Crystal record: IrIn2 (I4/mcm)

IrIn2 was derived from RhIn2 (I4/mcm; itself a constructed crystal) by replacing Rh by Ir.

How was it computed?
The DFT code relaxed the cell in PBEsol, with the DFT code's soft PAW datasets, plane waves to 420 eV, Gaussian smearing of 0.1 eV. A copy was also relaxed with the hybrid HSE06.

Computing times, on virtual CPUs of a shared AMD EPYC server
Method | k-points | One run
PBEsol | 8×8×8 | 26 s on 1 CPU
r2SCAN | 8×8×8 | 22 s on 1 CPU
HSE06 | 7×7×7 | 40 s on 6 CPUs
One run is the wall time to compute the 6-atom cell from scratch, at fixed geometry with those k-points, plus any analysis of its bands, orbitals and charges, which differs between methods.

The plasma energy is the unscreened one, from the bands' slopes on the Fermi surface, which was sampled on a fine grid of its own, and not on the k-mesh. It is not the plasmon's energy, which is shifted by transitions between bands. Among metals that have been measured, Drude fits to optical data mostly come within 10% of such values for simple and noble metals. They are up to about 40% lower for transition metals and their compounds, and lower still for strongly correlated ones. The mean over directions is a root mean square. Spin-orbit coupling can matter with Ir: in tests on metals with 5d elements, it lowered the plasma energy by 5% typically and 17% at most. The resistivity is only the part that phonons cause in a perfect, ordered crystal, by the Boltzmann equation with harmonic phonons and no thermal expansion. In tests, half of 74 compounds measured 1.1 to 2 times r2SCAN's value, or 1.2 to 2.1 times PBEsol's, in part from their defects. A quarter measured more, carbides often several times as much, and a few about a third less than was computed. Spin-orbit coupling is left out, and can matter with Ir: in tests with Ta, W, Re, Ir and Pt, leaving it out put the resistivity 4 to 36% low. The mean over directions is the inverse of the mean conductivity, and is near a polycrystal's value. HSE06 tends to make a metal's bands too wide and its moments too large, so a GGA is often nearer to measurement.

Where are the atoms?
The crystal is tetragonal (I4/mcm). Its primitive cell in POSCAR format:
IrIn2
1.0
-3.2126 3.2126 2.854
3.2126 -3.2126 2.854
3.2126 3.2126 -2.854
Ir In
2 4
Direct
0.25 0.25 0
0.75 0.75 0
0.6719 0.1719 0.8438
0.3281 0.8281 0.1562
0.1719 0.3281 0.5
0.8281 0.6719 0.5

What does the calculation predict?
Method | Formation energy (eV/atom) | Volume per atom (Å³) | Resistivity from phonons at 300 K (mean over directions), in μΩ cm | Drude plasma energy (mean over directions), in eV
PBEsol | −0.150 | 19.64 | 17.6 | 6.27
HSE06 | −0.268 | 20.16 | n/a | n/a

It has no band gap in PBEsol, and the states at the Fermi level are mainly Ir d and In p. It has none in HSE06 either.

What is known of its stability?
At 0 K, PBEsol finds no imaginary vibration in a supercell of 48 atoms.